Relaxed structures from a DFT study of interstitial H near the interface of SiO2 on Si0.75Ge0.25(110) strained to Si

They can include metastable forms and reference structures, such as a clean host or a free molecule. Learned potentials proposed many of the starting structures, and made any amorphous part.

A periodic cell (Ge24H7O73Si128, charge -1), relaxed in r2SCAN:
232
Lattice="10.8886 0 0 0 11.5491 0 -0.1192 0.8476 31.2664" pbc="T T T"
Si 1.493 0.324 0.625
Si 7.929 2.167 0.628
Si 1.513 4.103 0.552
Si 7.97 6.083 0.64
Si 2.867 6.045 0.679
Si 1.462 7.905 0.662
Si 2.732 9.884 0.696
Si 6.635 0.216 0.846
Si 2.9 2.205 0.774
Si 6.681 4.141 0.835
Si 8.073 9.931 0.818
Si 6.708 8.033 0.876
Si 9.495 2.209 2.441
Si 0.016 4.124 2.449
Si -0.007 0.307 2.5
Si 9.489 6.027 2.474
Ge 0.009 7.956 2.574
Si 9.529 9.928 2.636
Si 4.04 6.06 2.705
Si 4.005 9.895 2.675
Si 5.352 0.247 2.775
Si 4.053 2.183 2.784
Ge 5.405 4.128 2.81
Ge 5.423 7.993 2.85
Si 8.164 2.197 4.45
Si 1.231 0.287 4.53
Si 1.28 4.157 4.478
Si 8.17 6.086 4.491
Si 6.803 0.287 4.602
Ge 2.619 2.206 4.641
Si 6.871 4.139 4.649
Si 2.66 6.041 4.582
Si 1.305 7.952 4.607
Ge 2.637 9.926 4.595
Ge 8.153 9.862 4.609
Si 6.741 7.936 4.825
Si 9.501 6.084 6.442
Si 10.86 0.247 6.51
Si 5.466 0.289 6.531
Ge 9.467 2.164 6.467
Ge -0.024 4.144 6.486
Si 5.472 4.149 6.538
Si 4.047 6.005 6.487
Si 10.86 7.98 6.544
Si 4.058 9.98 6.512
Ge 4.078 2.222 6.593
Si 9.519 9.897 6.562
Si 5.223 7.994 6.863
H 4.216 8.057 8.211
Ge 8.153 6.062 8.414
Ge 1.357 0.231 8.478
Si 6.792 0.265 8.476
Si 2.689 2.203 8.527
Si 8.121 2.193 8.457
Si 1.318 4.084 8.481
Si 6.779 4.114 8.48
Ge 2.696 6.019 8.462
Si 1.344 7.982 8.462
Si 2.774 9.836 8.473
Si 8.181 9.915 8.495
Si 6.82 8.019 8.562
Si -0.028 0.282 10.438
Si 9.478 2.183 10.394
Si -0.016 4.071 10.413
Ge 5.418 4.13 10.448
Si 4.081 6.092 10.403
Ge 9.557 6.056 10.398
Si 0.024 8.021 10.418
Si 9.53 9.911 10.417
Ge 5.407 11.816 10.437
Si 4.016 2.204 10.453
Si 5.447 7.987 10.473
Si 4.05 9.858 10.454
Si 8.128 2.192 12.322
Si 1.328 4.101 12.347
Ge 2.689 6.065 12.336
Si 2.692 2.191 12.391
Si 6.784 4.098 12.406
Ge 8.14 6.056 12.382
Si 1.319 8.022 12.395
Si 6.742 7.991 12.441
Si 2.721 9.905 12.405
Ge 8.165 9.896 12.382
Si 1.355 11.811 12.354
Si 6.777 11.832 12.395
Ge 9.526 2.218 14.249
Si 4.066 2.174 14.303
Si 5.431 4.078 14.328
Si 0.017 4.152 14.294
Ge 4.103 6.071 14.326
Si 9.537 6.064 14.305
Si -0.02 7.982 14.344
Ge 0.025 11.783 14.343
Si 5.424 11.824 14.32
Si 5.435 8.034 14.402
Si 4.036 9.919 14.385
Si 9.492 9.868 14.369
Si 1.461 4.099 16.156
Ge 8.089 6.056 16.202
Si 2.784 2.168 16.261
Ge 8.208 2.195 16.27
Si 6.747 4.094 16.264
Si 2.733 6.036 16.263
Si 8.089 9.909 16.262
Si 1.357 11.85 16.336
Si 6.762 11.827 16.253
Ge 1.311 7.974 16.358
Si 6.7 8.02 16.396
Si 2.717 9.924 16.377
Si 0.195 4.194 18.073
Si 9.524 5.941 18.061
Si 4.12 2.181 18.212
Si 9.669 2.327 18.183
Si 5.449 4.111 18.232
Si 4.038 5.991 18.202
Si 9.417 9.972 18.174
Si 5.46 11.797 18.21
Si 10.673 7.976 18.252
Si -0.027 11.815 18.264
Si 5.296 7.946 18.367
Si 4.008 9.975 18.38
H 3.202 2.171 19.392
O 8.637 2.754 19.403
O 8.612 5.507 19.376
O 1.048 4.338 19.498
O 6.44 11.738 19.54
O 6.39 4.111 19.598
O 3.11 5.99 19.566
O 8.533 10.106 19.57
O 0.86 11.589 19.638
O 6.103 7.673 19.805
O 3.136 10.276 19.765
Si 7.968 4.13 19.943
Si 1.917 5.343 20.432
Si 0.286 7.929 20.531
Si 7.43 10.865 20.466
Si 1.782 10.652 20.586
O 1.018 6.552 21.017
O 1.086 9.258 21.012
H 9.854 7.964 21.192
Si 6.113 8.195 21.329
O 6.651 9.722 21.312
O 8.256 4.131 21.51
O 8.09 11.898 21.521
O 2.514 4.518 21.677
O 4.633 8.224 22.006
O 1.982 11.468 21.959
O 6.992 7.219 22.302
O 3.118 2.11 22.601
O 4.969 3.995 22.587
Si 3.372 3.701 22.745
Si 7.711 0.84 23.014
O 6.618 2.022 23.02
Si 8.734 4.606 22.956
O 9.195 6.166 23.021
Si 2.102 0.986 23.164
O 9.982 3.724 23.45
Si 8.11 7.282 23.49
O 0.725 1.697 23.639
Si 6.096 3.424 23.617
Si 4.455 8.343 23.613
O 8.428 8.877 23.658
O 9.048 1.28 23.78
O 7.386 4.379 23.85
O 7.026 11.172 23.794
O 3.215 9.288 23.988
Si 10.226 2.297 24.182
O 4.129 6.869 24.223
O 2.944 4.072 24.273
O 5.832 8.929 24.252
Si 7.24 9.718 24.417
O 2.696 11.783 24.475
O 0.792 10.083 24.825
H 0.365 9.225 24.875
Si 2.391 10.271 24.979
O 5.346 3.279 25.056
O 7.834 6.862 25.052
Si 3.897 3.808 25.568
O 10.137 2.548 25.788
Si 3.616 6.707 25.757
O 2.012 6.968 25.849
O 7.61 9.926 25.976
O 10.299 7.18 26.119
O 9.094 4.9 26.332
O 4.007 5.241 26.323
Si 8.821 6.494 26.289
O 3.252 2.689 26.517
O 2.862 10.023 26.513
H 6.712 12.266 26.495
O 4.376 7.854 26.589
Si 0.813 7.043 26.931
Si 9.47 3.452 26.956
Si 6.785 10.896 27
O 5.311 10.294 27.157
Si 4.08 9.287 27.288
O 8.126 2.818 27.61
O 8.148 7.055 27.639
O 1.367 1.316 27.791
Si 2.647 2.284 27.95
O 0.875 5.758 27.877
O 1.024 8.31 27.895
O 10.478 3.59 28.218
O 7.479 10.866 28.457
O 9.86 12.033 28.556
O 2.178 3.638 28.713
O 9.692 9.431 28.704
O 3.742 1.488 28.837
Si 0.795 4.469 28.83
O 3.873 8.915 28.849
O 7.372 4.969 28.905
Si 7.447 3.37 28.981
Si 7.428 6.567 28.999
Si 0.536 12.133 28.967
O 5.924 2.851 29.056
O 5.925 7.173 29.078
Si 0.365 9.189 29.065
O 1.115 10.625 29.122
Si 8.936 10.809 29.106
Si 4.804 2.07 29.912
Si 4.769 8.005 29.861
O 8.303 2.925 30.293
O 8.321 6.99 30.293
O 0.664 1.342 30.391
O 0.556 4.88 30.372
O 0.483 8.519 30.525
O 3.77 6.989 30.632
O 8.868 10.891 30.71
O 5.53 0.911 30.768
H 3.533 10.752 30.803
O 3.997 3.055 30.907
O 5.508 9.004 30.889
H 5.589 5.041 30.981

A periodic cell (Ge24H7O73Si128, charge -1), relaxed in r2SCAN:
232
Lattice="10.8886 0 0 0 11.5491 0 -0.1192 0.8476 31.2664" pbc="T T T"
Si 1.539 4.118 0.537
Si 1.526 0.346 0.602
Si 7.97 2.182 0.625
Si 8.005 6.106 0.614
Si 1.491 7.922 0.648
Si 2.892 6.06 0.68
Si 2.757 9.904 0.688
Si 6.671 0.237 0.845
Si 2.934 2.227 0.761
Si 6.727 4.161 0.823
Si 6.751 8.07 0.788
Si 8.121 9.964 0.79
Si 9.531 2.227 2.446
Si 0.057 4.145 2.444
Si 9.533 6.049 2.449
Si 0.045 0.333 2.489
Ge 0.051 7.978 2.568
Si 9.582 9.957 2.603
Si 4.064 6.076 2.706
Ge 5.43 8.026 2.718
Si 4.024 9.934 2.67
Si 5.387 0.272 2.769
Si 4.099 2.211 2.764
Ge 5.445 4.155 2.792
Si 1.292 0.318 4.513
Si 8.194 2.217 4.456
Si 1.341 4.178 4.465
Si 8.237 6.067 4.474
Si 6.816 0.315 4.609
Ge 2.677 2.23 4.62
Si 6.892 4.154 4.647
Si 2.707 6.076 4.599
Si 1.339 7.972 4.609
Si 6.855 7.968 4.597
Ge 2.68 9.934 4.619
Ge 8.22 9.93 4.581
Si 9.555 6.09 6.432
Si 5.448 7.991 6.447
Si 0.021 0.284 6.473
Ge 9.5 2.194 6.472
Ge 0.036 4.158 6.468
Si 5.496 4.167 6.545
Si 4.104 6.063 6.507
Si 0.007 7.999 6.54
Si 9.581 9.934 6.535
Si 5.483 0.271 6.553
Ge 4.106 2.229 6.59
Si 4.102 9.916 6.556
Si 7.005 8.05 8.142
Ge 8.195 6.036 8.374
Si 8.236 9.97 8.432
Ge 1.365 0.278 8.469
Si 6.807 0.28 8.487
Si 2.719 2.233 8.532
Si 8.137 2.209 8.459
Si 1.347 4.119 8.488
Si 6.783 4.124 8.49
Ge 2.734 6.062 8.481
Si 1.352 8.007 8.477
Si 2.758 9.877 8.494
H 6.149 8.033 9.523
Si 9.483 2.187 10.393
Si -0.022 4.087 10.411
Ge 9.536 6.073 10.407
Si 0.016 8.021 10.433
Si 9.512 9.902 10.406
Si -0.036 11.822 10.431
Ge 5.413 11.804 10.439
Si 4.013 2.191 10.473
Ge 5.416 4.119 10.458
Si 4.014 6.035 10.49
Si 3.975 9.904 10.515
Si 5.165 7.967 10.876
Si 8.117 2.178 12.325
Si 2.66 2.172 12.401
Si 1.272 4.068 12.383
Si 6.769 4.084 12.42
Ge 2.619 6.027 12.394
Ge 8.118 6.045 12.391
Si 1.288 8.01 12.419
Si 2.664 9.908 12.446
Ge 8.149 9.884 12.38
Si 1.301 11.809 12.385
Si 6.762 11.821 12.409
Si 6.731 7.982 12.552
Si 4.039 2.155 14.312
Ge 9.468 2.202 14.284
Si -0.035 4.12 14.322
Si 5.406 4.058 14.338
Si 9.504 6.045 14.32
Ge 4.077 6.052 14.35
Si 5.397 11.804 14.336
Si 10.832 7.966 14.358
Si 4.005 9.905 14.408
Si 9.455 9.85 14.386
Ge -0.029 11.776 14.374
Si 5.403 8.023 14.464
Si 1.429 4.075 16.168
Ge 8.05 6.038 16.216
Si 2.754 2.148 16.269
Ge 8.156 2.17 16.3
Si 6.709 4.075 16.285
Si 2.701 6.01 16.283
Si 8.053 9.888 16.275
Si 6.721 11.8 16.274
Ge 1.285 7.954 16.367
Si 2.686 9.907 16.393
Si 1.326 11.831 16.351
Si 6.671 8.002 16.451
Si 0.164 4.174 18.085
Si 9.496 5.923 18.067
Si 4.084 2.157 18.226
Si 9.639 2.307 18.196
Si 4.004 5.974 18.221
Si 9.392 9.953 18.176
Si 5.42 11.77 18.227
Si 5.409 4.091 18.252
Si 10.648 7.957 18.259
Si -0.056 11.795 18.278
Si 5.277 7.919 18.391
Si 3.976 9.943 18.396
H 3.157 2.142 19.399
O 8.606 2.733 19.416
O 8.58 5.489 19.378
O 1.02 4.322 19.511
O 6.359 4.09 19.613
O 3.076 5.986 19.586
O 8.508 10.084 19.573
O 6.407 11.716 19.553
O 0.831 11.568 19.653
O 6.078 7.645 19.831
O 3.1 10.234 19.781
Si 7.939 4.113 19.948
Si 1.885 5.329 20.445
Si 0.252 7.912 20.541
Si 7.411 10.848 20.469
Si 1.751 10.627 20.599
O 0.981 6.535 21.035
O 1.041 9.243 21.038
H 9.814 7.945 21.187
Si 6.093 8.186 21.343
O 6.642 9.708 21.328
O 8.243 4.122 21.512
O 8.082 11.886 21.515
O 2.491 4.505 21.688
O 4.61 8.231 22.009
O 1.973 11.452 21.965
O 6.962 7.208 22.324
O 3.122 2.099 22.6
O 4.962 3.995 22.582
Si 3.366 3.692 22.743
Si 7.708 0.841 23.002
O 6.616 2.024 23.003
Si 8.73 4.606 22.95
O 9.186 6.168 23.013
Si 2.1 0.978 23.16
O 9.984 3.731 23.445
Si 8.098 7.279 23.49
O 0.724 1.697 23.624
Si 6.097 3.425 23.604
Si 4.438 8.347 23.614
O 8.411 8.874 23.66
O 9.045 1.287 23.766
O 7.385 4.379 23.849
O 7.025 11.18 23.795
O 3.187 9.275 23.994
Si 10.228 2.299 24.167
O 4.132 6.865 24.215
O 2.947 4.062 24.275
O 5.809 8.947 24.253
Si 7.225 9.723 24.413
O 2.688 11.78 24.478
H 0.359 9.223 24.852
O 0.779 10.085 24.858
O 5.356 3.276 25.047
Si 2.38 10.271 24.985
O 7.835 6.855 25.052
Si 3.912 3.808 25.562
O 10.152 2.542 25.775
Si 3.628 6.704 25.75
O 2.026 6.97 25.849
O 7.593 9.929 25.974
O 10.313 7.172 26.101
O 9.108 4.893 26.326
O 4.02 5.241 26.318
Si 8.836 6.487 26.275
H 6.673 0.718 26.477
O 3.284 2.688 26.52
O 2.872 10.028 26.514
O 4.393 7.858 26.57
Si 9.491 3.446 26.945
Si 0.821 7.045 26.922
Si 6.777 10.905 26.997
O 5.317 10.286 27.206
Si 4.082 9.279 27.284
O 8.153 2.805 27.605
O 8.171 7.057 27.626
O 1.404 1.316 27.779
Si 2.676 2.289 27.949
O 0.888 5.762 27.873
O 1.022 8.312 27.888
O 10.501 3.586 28.206
O 7.502 10.91 28.44
O 9.895 12.049 28.521
O 2.199 3.642 28.709
O 9.701 9.448 28.7
O 3.767 1.496 28.845
Si 0.813 4.47 28.82
O 3.854 8.871 28.836
O 7.421 4.962 28.897
Si 0.565 12.14 28.95
Si 7.482 3.363 28.974
Si 7.452 6.561 28.979
O 5.937 7.136 29.048
O 5.956 2.856 29.051
Si 0.374 9.198 29.058
O 1.133 10.629 29.117
Si 8.961 10.841 29.08
Si 4.802 7.999 29.83
Si 4.834 2.084 29.911
O 8.337 2.922 30.29
O 8.347 7 30.267
O 0.689 1.356 30.373
O 0.574 4.883 30.363
O 0.497 8.532 30.521
O 3.84 7.007 30.673
O 8.908 10.948 30.683
O 5.557 0.93 30.777
O 5.594 9.043 30.771
H 3.58 10.756 30.811
O 4.032 3.083 30.896
H 5.638 5.047 30.968

A periodic cell (Ge24H7O73Si128, charge +1), relaxed in r2SCAN:
232
Lattice="10.8886 0 0 0 11.5491 0 -0.1192 0.8476 31.2664" pbc="T T T"
Si 1.51 4.101 0.526
Si 1.493 0.327 0.596
Si 7.929 2.161 0.612
Si 7.968 6.081 0.615
Si 1.464 7.905 0.637
Si 2.863 6.043 0.661
Si 2.726 9.886 0.685
Si 6.631 0.216 0.834
Si 2.9 2.208 0.751
Si 6.685 4.138 0.815
Si 6.715 8.038 0.828
Si 8.075 9.938 0.787
Si 9.492 2.202 2.433
Si 0.015 4.118 2.433
Si 9.498 6.026 2.446
Si 0.004 0.306 2.485
Ge 0.016 7.953 2.557
Si 9.541 9.926 2.604
Si 4.031 6.052 2.695
Si 3.988 9.908 2.676
Si 5.345 0.252 2.764
Si 4.051 2.191 2.765
Ge 5.407 4.129 2.789
Ge 5.397 8.001 2.781
Si 8.163 2.197 4.445
Si 1.257 0.285 4.507
Si 1.272 4.153 4.467
Si 8.202 6.038 4.473
Si 6.783 0.298 4.596
Ge 2.624 2.21 4.622
Si 6.854 4.127 4.641
Si 2.649 6.037 4.571
Si 1.295 7.944 4.596
Ge 2.643 9.903 4.617
Ge 8.176 9.913 4.583
Si 6.833 7.94 4.657
Si 9.492 6.094 6.443
Si 0.007 0.291 6.482
Si 5.456 0.251 6.535
Ge 9.465 2.182 6.46
Si 5.468 4.13 6.538
Ge -0.018 4.159 6.483
Si 4.039 6 6.478
Si 5.37 7.938 6.502
Si -0.018 7.978 6.548
Si 9.578 9.928 6.51
Ge 4.069 2.2 6.58
Si 4.067 9.9 6.555
Ge 8.152 5.987 8.421
H 7.508 8.899 8.406
Ge 1.353 0.278 8.469
Si 6.753 0.323 8.487
Si 2.709 2.227 8.531
Si 8.142 2.201 8.462
Si 1.324 4.103 8.478
Si 6.752 4.072 8.49
Ge 2.707 6.042 8.469
Si 6.508 7.678 8.525
Si 1.339 7.995 8.475
Si 2.733 9.876 8.496
Si 8.381 10.216 8.492
Si 9.486 2.196 10.403
Si -0.012 4.091 10.415
Si 4.042 6.053 10.445
Ge 9.537 6.066 10.421
Si 0.027 8.013 10.431
Si 0 0.306 10.455
Si 4.006 2.2 10.474
Ge 5.418 4.115 10.472
Si 5.376 7.969 10.544
Si 4.02 9.87 10.469
Si 9.567 9.924 10.478
Ge 5.404 11.812 10.467
Si 8.136 2.195 12.335
Si 2.687 2.196 12.413
Si 1.308 4.096 12.367
Si 6.779 4.092 12.429
Ge 8.135 6.045 12.407
Ge 2.662 6.056 12.379
Si 1.304 8.019 12.42
Si 2.707 9.901 12.43
Ge 8.153 9.906 12.406
Si 1.357 11.816 12.385
Si 6.774 11.842 12.419
Si 6.753 7.985 12.457
Si 4.058 2.177 14.324
Ge 9.516 2.217 14.272
Si 0.005 4.149 14.315
Ge 4.1 6.067 14.347
Si 9.531 6.063 14.329
Si 5.415 11.828 14.339
Si 5.427 4.075 14.351
Si -0.028 7.981 14.37
Si 5.425 8.036 14.411
Si 4.03 9.921 14.402
Si 9.487 9.866 14.392
Ge 0.015 11.784 14.365
Si 1.456 4.1 16.171
Ge 8.079 6.055 16.217
Si 2.775 2.169 16.28
Ge 8.198 2.194 16.29
Si 6.739 4.094 16.289
Si 2.726 6.037 16.279
Si 8.078 9.911 16.276
Si 6.754 11.829 16.269
Ge 1.304 7.975 16.381
Si 6.694 8.02 16.402
Si 2.71 9.924 16.39
Si 1.351 11.85 16.353
Si 0.189 4.197 18.091
Si 9.518 5.944 18.076
Si 4.108 2.181 18.234
Si 9.665 2.328 18.201
Si 4.03 5.996 18.221
Si 9.411 9.97 18.188
Si 5.451 11.801 18.228
Si 5.436 4.112 18.26
Si 10.667 7.977 18.273
Si -0.036 11.812 18.283
Si 5.29 7.947 18.38
Si 4.005 9.975 18.395
H 3.179 2.166 19.403
O 8.617 2.757 19.398
O 8.59 5.51 19.37
O 1.049 4.341 19.504
O 6.444 11.744 19.539
O 6.379 4.112 19.618
O 3.087 6.011 19.566
O 8.521 10.102 19.571
O 0.858 11.582 19.643
O 6.108 7.679 19.802
O 3.127 10.27 19.767
Si 7.959 4.134 19.959
Si 1.912 5.346 20.449
Si 7.426 10.869 20.478
Si 0.279 7.929 20.558
Si 1.78 10.651 20.603
O 1.002 6.548 21.032
O 1.083 9.257 21.026
H 9.839 7.971 21.195
Si 6.111 8.197 21.333
O 6.639 9.728 21.311
O 8.279 4.135 21.513
O 8.096 11.902 21.52
O 2.527 4.519 21.676
O 4.627 8.219 21.997
O 1.99 11.474 21.962
O 6.996 7.223 22.297
O 3.133 2.112 22.598
O 4.98 4.003 22.588
Si 3.386 3.703 22.748
Si 7.721 0.849 23.016
O 6.63 2.031 23.014
Si 8.748 4.614 22.965
O 9.201 6.177 23.021
Si 2.116 0.993 23.169
O 9.998 3.736 23.458
Si 8.11 7.288 23.49
O 0.74 1.707 23.637
Si 6.108 3.43 23.618
Si 4.449 8.345 23.606
O 8.424 8.882 23.662
O 9.062 1.288 23.771
O 7.035 11.182 23.797
O 7.396 4.386 23.85
O 3.203 9.283 23.978
Si 10.24 2.303 24.178
O 4.135 6.87 24.218
O 5.824 8.941 24.238
O 2.954 4.073 24.275
Si 7.233 9.725 24.416
O 2.707 11.785 24.477
H 0.362 9.234 24.815
O 0.786 10.094 24.822
O 7.829 6.863 25.05
Si 2.386 10.272 24.97
O 5.358 3.283 25.057
Si 3.911 3.814 25.566
O 10.149 2.543 25.786
Si 3.625 6.708 25.751
O 2.021 6.973 25.846
O 7.586 9.927 25.982
O 10.302 7.173 26.111
O 9.091 4.895 26.329
O 4.016 5.246 26.325
Si 8.824 6.489 26.275
H 6.684 0.723 26.492
O 3.267 2.697 26.523
O 2.854 10.019 26.507
O 4.387 7.857 26.584
Si 9.475 3.449 26.944
Si 0.816 7.042 26.918
Si 6.765 10.903 26.999
O 5.296 10.3 27.195
Si 4.069 9.284 27.28
O 8.131 2.811 27.604
O 8.154 7.048 27.633
O 1.374 1.313 27.781
Si 2.65 2.286 27.942
O 0.885 5.758 27.871
O 1.016 8.305 27.895
O 10.474 3.589 28.216
O 7.471 10.887 28.457
O 9.862 12.038 28.539
O 2.174 3.628 28.726
O 9.681 9.434 28.703
O 3.735 1.486 28.844
Si 0.794 4.468 28.813
O 3.85 8.893 28.843
O 7.38 4.96 28.926
Si 0.536 12.132 28.947
Si 7.457 3.361 28.969
Si 7.435 6.56 28.983
O 5.935 2.841 29.062
O 5.931 7.162 29.08
Si 0.356 9.19 29.052
O 1.109 10.624 29.13
Si 8.933 10.821 29.084
Si 4.766 7.997 29.837
Si 4.805 2.066 29.902
O 8.31 2.912 30.291
O 8.328 6.989 30.284
O 0.656 1.343 30.379
O 0.549 4.883 30.362
O 0.47 8.522 30.522
O 3.788 6.981 30.643
O 8.876 10.913 30.697
O 5.517 0.905 30.775
H 3.561 10.749 30.822
O 4.012 3.057 30.911
O 5.503 9.008 30.865
H 5.581 5.038 30.976

A periodic cell (Ge24H7O73Si128, charge +1), relaxed in r2SCAN:
232
Lattice="10.8886 0 0 0 11.5491 0 -0.1192 0.8476 31.2664" pbc="T T T"
Si 1.511 4.101 0.526
Si 1.494 0.328 0.595
Si 7.932 2.164 0.611
Si 7.966 6.081 0.612
Si 1.466 7.905 0.632
Si 2.863 6.042 0.661
Si 2.726 9.887 0.68
Si 6.635 0.217 0.833
Si 2.901 2.207 0.751
Si 6.683 4.137 0.816
Si 6.715 8.04 0.824
Si 8.078 9.939 0.785
Si 9.495 2.206 2.433
Si 0.021 4.122 2.437
Si 9.5 6.029 2.439
Si 0.006 0.309 2.484
Ge 0.018 7.955 2.553
Si 9.545 9.929 2.6
Si 4.029 6.051 2.697
Si 3.989 9.91 2.67
Si 5.35 0.25 2.764
Si 4.047 2.182 2.768
Ge 5.401 4.124 2.789
Ge 5.394 7.998 2.776
Si 8.163 2.193 4.443
Si 1.233 0.277 4.521
Si 1.296 4.156 4.464
Si 8.188 6.041 4.455
Si 6.782 0.294 4.599
Ge 2.62 2.196 4.628
Si 6.855 4.123 4.636
Si 2.671 6.048 4.589
Si 1.301 7.947 4.591
Si 6.831 7.957 4.648
Ge 2.635 9.911 4.605
Ge 8.187 9.914 4.578
Si 9.548 6.092 6.377
Si 10.857 0.248 6.496
Si 5.458 0.264 6.543
Ge 9.462 2.163 6.459
Ge 0.005 4.125 6.479
Si 5.471 4.146 6.532
Si 4.071 6.038 6.501
Si -0.009 7.998 6.541
Si 5.394 7.988 6.512
Si 4.055 9.925 6.539
Ge 4.071 2.211 6.581
Si 9.512 9.893 6.553
Ge 8.391 5.706 8.404
Ge 1.335 0.276 8.466
Si 6.772 0.255 8.487
Si 8.142 2.142 8.462
Si 2.707 2.221 8.529
Si 6.743 4.007 8.487
Si 1.34 4.106 8.481
Ge 2.714 6.053 8.472
Si 1.342 8.001 8.474
Si 6.548 8.271 8.533
Si 2.73 9.888 8.494
Si 8.183 9.931 8.496
H 7.272 6.903 8.706
Si 9.488 2.177 10.403
Si 0.025 4.051 10.433
Si 4.068 6.094 10.428
Si 0.032 8.027 10.433
Si 9.514 9.897 10.436
Si -0.029 11.817 10.444
Si 4.008 2.215 10.47
Ge 5.42 4.138 10.476
Ge 9.605 6.039 10.473
Si 5.358 8.038 10.54
Si 3.984 9.914 10.493
Ge 5.404 11.829 10.457
Si 8.136 2.192 12.334
Si 2.692 2.183 12.413
Si 1.338 4.093 12.38
Si 6.781 4.089 12.429
Ge 2.682 6.066 12.365
Ge 8.118 6.054 12.402
Si 1.307 8.02 12.421
Si 6.743 8.009 12.448
Si 2.683 9.917 12.449
Ge 8.163 9.91 12.404
Si 1.329 11.819 12.381
Si 6.772 11.84 12.414
Si 4.061 2.171 14.324
Ge 9.513 2.225 14.273
Si 5.424 4.075 14.35
Si 0.006 4.156 14.311
Ge 4.101 6.069 14.346
Si 9.527 6.07 14.321
Si 5.421 11.826 14.34
Si -0.03 7.985 14.369
Si 5.424 8.037 14.409
Si 4.029 9.925 14.406
Si 9.487 9.872 14.391
Ge 0.008 11.793 14.37
Si 1.453 4.103 16.171
Ge 8.077 6.057 16.212
Si 2.775 2.172 16.278
Ge 8.196 2.2 16.291
Si 6.735 4.096 16.289
Si 2.725 6.039 16.277
Si 8.08 9.912 16.276
Si 6.757 11.83 16.27
Ge 1.304 7.976 16.381
Si 6.694 8.023 16.401
Si 2.708 9.926 16.393
Si 1.35 11.853 16.354
Si 0.188 4.198 18.092
Si 9.518 5.945 18.072
Si 4.107 2.182 18.233
Si 9.664 2.33 18.202
Si 4.029 5.998 18.22
Si 9.411 9.97 18.188
Si 5.451 11.802 18.227
Si 5.432 4.114 18.261
Si 10.666 7.977 18.273
Si -0.037 11.814 18.284
Si 5.29 7.949 18.379
Si 4.004 9.976 18.395
H 3.178 2.166 19.402
O 8.615 2.759 19.398
O 8.585 5.511 19.364
O 1.047 4.342 19.505
O 6.442 11.745 19.54
O 6.376 4.112 19.618
O 3.083 6.014 19.565
O 8.52 10.102 19.57
O 0.858 11.584 19.644
O 6.107 7.68 19.802
O 3.127 10.271 19.768
Si 7.956 4.136 19.957
Si 1.911 5.348 20.449
Si 7.426 10.87 20.477
Si 0.279 7.93 20.558
Si 1.779 10.652 20.603
O 1.002 6.549 21.035
O 1.082 9.258 21.026
H 9.838 7.972 21.194
Si 6.11 8.199 21.333
O 6.638 9.729 21.311
O 8.279 4.141 21.511
O 8.096 11.902 21.519
O 2.528 4.521 21.676
O 4.626 8.221 21.996
O 1.99 11.475 21.963
O 6.995 7.224 22.296
O 3.134 2.114 22.596
O 4.981 4.005 22.588
Si 3.386 3.704 22.747
Si 7.721 0.85 23.014
O 6.632 2.033 23.012
Si 8.748 4.616 22.963
O 9.201 6.179 23.021
Si 2.117 0.995 23.168
O 9.998 3.737 23.455
Si 8.109 7.29 23.489
O 0.741 1.709 23.636
Si 6.109 3.432 23.617
Si 4.447 8.347 23.605
O 8.423 8.884 23.662
O 9.063 1.289 23.77
O 7.397 4.387 23.849
O 7.035 11.184 23.796
O 3.201 9.283 23.978
Si 10.241 2.304 24.176
O 4.134 6.871 24.216
O 5.822 8.944 24.238
O 2.955 4.072 24.274
Si 7.232 9.727 24.415
O 2.708 11.787 24.477
H 0.36 9.239 24.816
O 0.786 10.098 24.822
O 7.828 6.865 25.049
Si 2.386 10.274 24.97
O 5.36 3.283 25.056
Si 3.912 3.814 25.566
Si 3.625 6.708 25.75
O 10.15 2.545 25.784
O 2.02 6.969 25.845
O 7.584 9.929 25.981
O 10.301 7.173 26.109
O 9.09 4.896 26.328
O 4.018 5.246 26.323
Si 8.823 6.49 26.274
H 6.677 0.724 26.492
O 3.269 2.697 26.524
O 2.855 10.021 26.507
O 4.385 7.858 26.583
Si 9.475 3.45 26.942
Si 0.816 7.043 26.916
Si 6.762 10.904 26.999
O 5.296 10.297 27.199
Si 4.068 9.283 27.28
O 8.132 2.811 27.603
O 8.154 7.05 27.631
O 1.375 1.316 27.781
Si 2.65 2.289 27.942
O 0.883 5.762 27.875
O 1.017 8.309 27.888
O 10.474 3.591 28.214
O 7.471 10.89 28.455
O 9.863 12.04 28.536
O 2.175 3.632 28.725
O 9.682 9.436 28.7
O 3.735 1.488 28.846
Si 0.794 4.47 28.814
O 3.846 8.89 28.843
O 7.379 4.961 28.922
Si 0.536 12.134 28.946
Si 7.457 3.361 28.967
Si 7.433 6.56 28.98
Si 0.357 9.191 29.047
O 5.936 2.841 29.061
O 5.93 7.162 29.077
O 1.109 10.626 29.129
Si 8.934 10.822 29.081
Si 4.766 7.997 29.836
Si 4.806 2.068 29.903
O 8.311 2.916 30.29
O 8.326 6.988 30.282
O 0.655 1.345 30.379
O 0.548 4.881 30.364
O 0.472 8.521 30.516
O 3.792 6.981 30.648
O 8.878 10.912 30.694
O 5.52 0.906 30.775
H 3.56 10.75 30.814
O 4.015 3.059 30.912
O 5.506 9.011 30.859
H 5.58 5.037 30.975
